Relaxed surfaces of La6ReO12 (R-3)

Miller indices refer to the conventional cell with roughly a = 10.3 Å, c = 9.9 Å. A slab's termination, or an adsorbate's site, needn't be the most stable one. Unless it was free, the lattice is the bulk crystal's, which may come from another functional.

A (21-31) slab (24 La, 48 O and 4 Re atoms, net moment 4 μB), relaxed in r2SCAN:
76
Lattice="6.8082 0 0 -2.9917 13.9874 0 0 0 27.8257" pbc="T T F"
O 3.75 2.042 8.132
O 0.232 0.254 8.275
O 0.471 11.868 8.259
O 0.242 4.025 8.455
O 4.424 9.616 8.52
La 1.698 13.917 8.749
La 1.574 2.082 8.938
O 5.151 6.374 9.046
La 1.734 10.159 9.046
La 1.259 5.967 9.128
O -0.04 8.395 9.148
La -1.704 12.359 9.118
La 4.92 3.684 9.224
Re 4.905 8.13 9.39
O 2.919 7.798 9.629
O 2.743 4.258 9.783
O 2.797 12.088 9.858
O 2.58 0.159 10.014
O 5.426 1.587 10.634
O 4.977 8.355 11.232
O 1.489 10.077 11.338
O 1.179 6.006 11.379
O -1.74 11.952 11.509
O 0.881 2.435 11.848
O 5.26 3.971 11.76
La 2.458 8.031 12.05
La 2.7 4.13 12.172
La 2.181 0.085 12.332
Re 5.846 2.116 12.337
La 2.801 11.934 12.277
La -0.87 6.285 12.461
La -0.593 10.24 12.587
O 3.843 1.885 12.823
O 6.407 0.317 12.862
O 3.642 6.258 13.055
O 0.644 12.224 13.098
O 0.44 8.159 13.3
O 3.621 9.718 13.679
O 6.006 2.6 14.147
O 2.38 4.159 14.525
O 2.176 0.094 14.728
O -0.823 6.06 14.77
O -1.024 10.433 15.003
O 3.22 12.001 14.963
La 3.412 2.078 15.238
La 3.689 6.033 15.365
La 0.018 0.384 15.549
Re 3.781 10.202 15.489
La 0.638 12.233 15.494
La 0.12 8.188 15.654
La 0.361 4.287 15.776
O 1.938 9.883 15.977
O 4.367 8.347 16.066
O 4.559 0.366 16.317
O 1.64 6.312 16.447
O 1.331 2.241 16.487
O 4.65 3.963 16.593
O 4.201 10.731 17.192
O 0.239 12.159 17.811
O 0.023 0.23 17.968
O 0.077 8.06 18.043
O -0.1 4.52 18.197
Re 4.722 4.188 18.436
La 4.707 8.634 18.602
O 2.859 3.922 18.678
La 1.561 6.351 18.698
La 1.532 13.946 18.708
La 1.085 2.159 18.78
O 4.477 5.944 18.78
La 1.245 10.236 18.888
La -1.871 12.388 19.076
O 5.204 2.702 19.306
O 2.577 8.293 19.371
O 2.348 0.45 19.567
O 2.587 12.064 19.55
O -0.931 10.276 19.693

A (0001) slab (24 La, 48 O and 4 Re atoms, net moment 3.9 μB), relaxed in r2SCAN:
76
Lattice="10.3093 0 0 5.1546 8.9281 0 0 0 27.6252" pbc="T T F"
O 8.752 0.351 7.928
O 1.082 1.173 7.928
O 5.629 7.404 7.928
O 9.008 4.331 8.246
O 12.364 5.636 8.246
O 9.556 7.889 8.246
Re 0 0 8.821
La 11.153 3.733 8.763
La 7.965 6.331 8.763
La 11.809 7.793 8.763
La 3.551 1.012 9.106
La 7.657 2.569 9.106
La 4.256 5.347 9.106
O 5.935 1.029 9.437
O 3.078 3.274 9.437
O 6.451 4.626 9.437
O 9.831 1.54 9.971
O 14.369 7.744 9.971
O 6.728 8.572 9.971
O 10.865 4.313 11.096
O 8.612 6.29 11.096
O 11.45 7.253 11.096
O 3.786 1.242 11.4
O 7.34 2.657 11.4
O 4.338 5.028 11.4
La 5.98 0.696 12.01
La 2.768 3.401 12.01
La 6.716 4.831 12.01
Re 10.309 5.952 12.166
La 9.525 2.306 12.347
La 13.859 7.096 12.347
La 7.544 8.455 12.347
O 8.144 0.366 12.868
O 1.4 1.692 12.868
O 5.92 6.87 12.868
O 9.168 4.712 13.202
O 11.954 5.583 13.202
O 9.806 7.561 13.202
O 5.658 1.368 14.423
O 3.51 3.345 14.423
O 6.296 4.216 14.423
O 9.544 2.058 14.758
O 14.064 7.236 14.758
O 7.32 8.562 14.758
La 7.92 0.473 15.278
La 1.605 1.832 15.278
La 5.939 6.622 15.278
Re 5.155 2.976 15.459
La 8.748 4.098 15.615
La 12.696 5.527 15.615
La 9.484 8.232 15.615
O 11.126 3.9 16.225
O 8.124 6.271 16.225
O 11.678 7.686 16.225
O 4.014 1.675 16.529
O 6.852 2.638 16.529
O 4.599 4.615 16.529
O 8.736 0.356 17.654
O 1.095 1.184 17.654
O 5.633 7.388 17.654
O 9.013 4.303 18.188
O 12.386 5.654 18.188
O 9.529 7.899 18.188
La 11.208 3.581 18.519
La 7.806 6.359 18.519
La 11.913 7.916 18.519
Re 0 0 18.804
La 3.655 1.136 18.863
La 7.498 2.597 18.863
La 4.311 5.195 18.863
O 5.908 1.039 19.38
O 3.1 3.292 19.38
O 6.455 4.597 19.38
O 9.834 1.524 19.698
O 14.382 7.755 19.698
O 6.711 8.577 19.698

A (10-11) slab (24 La, 48 O and 4 Re atoms, net moment 2 μB), relaxed in r2SCAN with the first 28 atoms held:
76
Lattice="6.8082 0 0 1.9945 13.4695 0 0 0 28.9096" pbc="T T F"
O 1.243 0.653 12.191
O 2.24 7.388 12.191
La 6.874 6.551 12.269
La 7.871 13.285 12.269
La 1.128 2.924 12.867
La 2.125 9.659 12.867
O 5.371 2.417 13.016
O 6.368 9.151 13.016
O 1.38 5.084 13.705
O 2.377 11.819 13.705
La 3.498 6.232 13.929
La 4.495 12.967 13.929
O 2.935 2.027 14.455
O 3.932 8.761 14.455
O 4.999 0.385 14.67
O 5.996 7.12 14.67
Re 4.814 2.312 14.878
Re 5.811 9.046 14.878
O 4.628 4.238 15.086
O 5.625 10.973 15.086
O 6.692 2.596 15.301
O 7.69 9.331 15.301
La 7.127 5.125 15.826
La 8.124 11.86 15.826
O 2.436 6.274 16.051
O 3.434 13.008 16.051
O 4.257 2.206 16.74
O 5.254 8.941 16.74
O 6.493 7.356 7.34
O 8.25 13.034 8.227
O 1.292 1.575 8.446
O 2.13 8.451 8.431
O 5.984 3.007 8.738
Re 7.196 7.998 8.748
O 6.838 9.78 8.73
Re 6.366 1.22 8.82
La 2.364 10.851 9.167
La 1.456 4.09 9.261
O 3.502 5.022 9.366
O 4.339 11.847 9.445
O 1.082 6.537 9.642
O 5.064 1.061 10.146
O 5.939 7.946 10.143
La 3.518 7.167 10.226
La 2.617 0.49 10.273
La 4.758 3.692 10.806
La 5.655 10.449 10.832
O 2.549 2.824 10.899
O 3.482 9.54 10.874
O 7.989 11.171 11.108
O 7.013 4.363 11.19
O 4.637 5.827 11.928
O 5.639 12.549 11.961
La 1.653 1.693 16.903
La 2.705 8.417 16.911
La 3.823 4.7 17.528
O 1.581 3.975 17.588
O 2.514 10.686 17.569
La 4.731 11.537 17.559
O 5.987 5.763 17.723
O 6.949 12.38 17.771
O 6.994 1.731 18.707
O 2.568 0.203 18.771
O 3.609 6.94 18.823
La 5.907 7.808 18.835
La 4.776 1.122 18.919
O 1.385 8.619 19.118
O 4.667 3.468 19.335
O 5.662 10.179 19.368
La 7.775 11.044 19.431
La 6.894 4.067 19.544
O 7.156 6.377 20.44
La 2.271 7.217 20.538
O 7.979 13.096 20.491
La 1.166 0.782 20.595
O 1.04 2.809 21.177

A (11-20) slab (12 La, 24 O and 2 Re atoms, net moment 2 μB), relaxed in r2SCAN:
38
Lattice="6.8082 0 0 -1.9945 8.6687 0 0 0 25.5759" pbc="T T F"
O 2.447 3.268 7.944
La 3.403 5.329 7.927
O 1.492 5.831 8.763
La 0.321 3.724 8.884
O 4.806 4.167 9.169
O 4.371 7.381 9.161
O 6.264 1.512 9.256
La 3.787 1.827 9.397
O 1.821 0.323 9.898
Re -1.971 8.667 10.307
O 2.762 8.654 10.828
O 0.21 4.462 10.991
La 1.153 6.823 10.981
O 3.451 2.699 11.431
O -1.256 7.171 11.519
La 4.768 4.846 11.77
O 0.104 1.006 11.958
O 2.585 5.345 12.334
La 1.334 3.249 12.637
La 4.477 1.085 12.939
O 1.232 7.658 13.242
O 5.707 3.328 13.618
La -0.952 8.157 13.806
O 2.36 1.635 14.145
O 5.073 5.832 14.057
La 2.664 6.18 14.595
O 3.606 8.541 14.585
O 1.054 4.349 14.748
Re 5.787 4.336 15.269
O 3.99 4.011 15.678
La 2.024 2.508 16.179
O -0.453 2.822 16.32
O 1.004 0.168 16.406
O -0.554 5.622 16.415
La 5.49 0.61 16.692
O 2.324 7.172 16.813
O 3.364 1.066 17.632
La 0.413 7.674 17.649

A (10-10) slab (24 La, 48 O and 4 Re atoms, net moment 4 μB), relaxed in r2SCAN:
76
Lattice="9.9155 0 0 0 10.3093 0 0 0 27.3717" pbc="T T F"
O 6.942 4.401 7.853
O 3.914 1.624 8.043
La 6.097 1.646 8.053
O 0.87 9.714 8.199
O 5.607 9.717 8.229
La 3.229 9.672 8.586
La 0.243 7.599 8.824
O 2.555 7.507 8.945
O 7.766 6.652 9.109
Re 6.695 5.105 9.43
O 0.838 3.039 9.602
O 7.342 0.908 9.822
La 9.826 0.886 9.801
O 5.575 3.437 9.815
La 3.131 2.774 9.864
La 6.743 8.763 10.042
O 5.434 6.224 10.17
O 9.151 8.953 10.423
O 2.252 0.538 10.625
O 7.68 4.578 10.904
O 0.71 6.548 10.894
La 3.099 6.783 11.065
O 4.346 9.309 11.059
La 0.214 4.305 11.449
O 2.597 4.464 11.363
La 6.746 2.297 11.744
O 9.185 2.121 11.849
O 4.331 1.663 11.904
Re 3.281 10.294 12.25
O 7.153 8.214 12.377
La 9.686 7.965 12.535
O 2.217 8.691 12.544
La 6.502 6.016 13
O 4.115 6.013 13.145
O 2.247 1.074 13.366
La 3.57 3.653 13.36
O 5.952 3.807 13.438
O 8.913 5.712 13.54
O 4.308 9.752 13.832
O 7.269 1.347 13.934
La 9.651 1.502 14.011
O 1.058 4.08 14.006
O 9.106 9.451 14.227
La 6.718 9.448 14.372
O 1.089 6.773 14.828
La 3.535 7.499 14.837
O 6.068 7.25 14.995
Re 0.024 5.17 15.122
O 4.036 3.033 15.523
O 8.889 3.492 15.468
La 6.474 2.857 15.627
La 3.091 0.85 15.923
O 0.709 0.691 16.009
O 8.875 6.154 16.313
La 0.206 8.681 16.306
O 5.54 0.577 16.468
O 2.595 8.916 16.478
O 1.053 4.617 16.747
O 4.07 6.511 16.949
O 7.787 9.24 17.202
La 6.477 6.701 17.329
La 0.174 2.38 17.507
O 5.879 4.247 17.549
O 7.646 1.717 17.556
La 3.394 4.269 17.571
O 2.467 2.115 17.769
Re 6.526 0.049 17.942
O 5.454 8.812 18.263
O 0.75 7.957 18.427
La 3.062 7.864 18.548
La 0.076 5.791 18.786
O 7.614 5.747 19.142
O 2.435 5.75 19.173
La 7.123 3.508 19.319
O 9.307 3.53 19.329
O 6.279 0.753 19.519

A (10-11) slab (12 La, 24 O and 2 Re atoms, net moment 2 μB), relaxed in r2SCAN with the first 14 atoms held:
38
Lattice="6.8082 0 0 -0.9972 6.7347 0 0 0 28.3843" pbc="T T F"
O 0.383 3.744 11.945
O 5.98 1.134 12.191
La -0.679 5.84 12.269
La 3.75 0.687 12.867
O 3.631 4.959 13.016
O 1.577 0.621 13.705
La 0.131 2.547 13.929
O 4.374 2.607 14.455
O 5.695 4.889 14.67
Re 3.816 4.423 14.878
O 1.938 3.957 15.086
O 3.259 6.24 15.301
La 0.694 6.299 15.826
O 0.245 1.491 16.051
O 5.363 5.415 7.323
O 4.944 0.927 8.45
O 2.915 5.404 8.739
Re 4.631 5.991 8.744
La 2.52 0.823 9.267
O 1.328 2.721 9.382
O 0.167 0.136 9.666
O 4.889 4.72 10.112
La 6.011 2.446 10.225
O 3.659 2.061 10.887
La 2.479 4.122 10.853
O 1.487 6.28 11.197
O 4.041 3.752 16.819
La 4.885 1.407 16.856
La 1.598 3.036 17.491
O 2.651 0.926 17.602
O 0.325 5.075 17.793
O 6.251 2.531 18.844
La 4.986 4.613 18.826
O 4.938 0.036 19.012
O 2.694 4.124 19.359
La 1.622 6.107 19.427
La 6.074 1.142 20.535
O -0.513 6.12 20.472
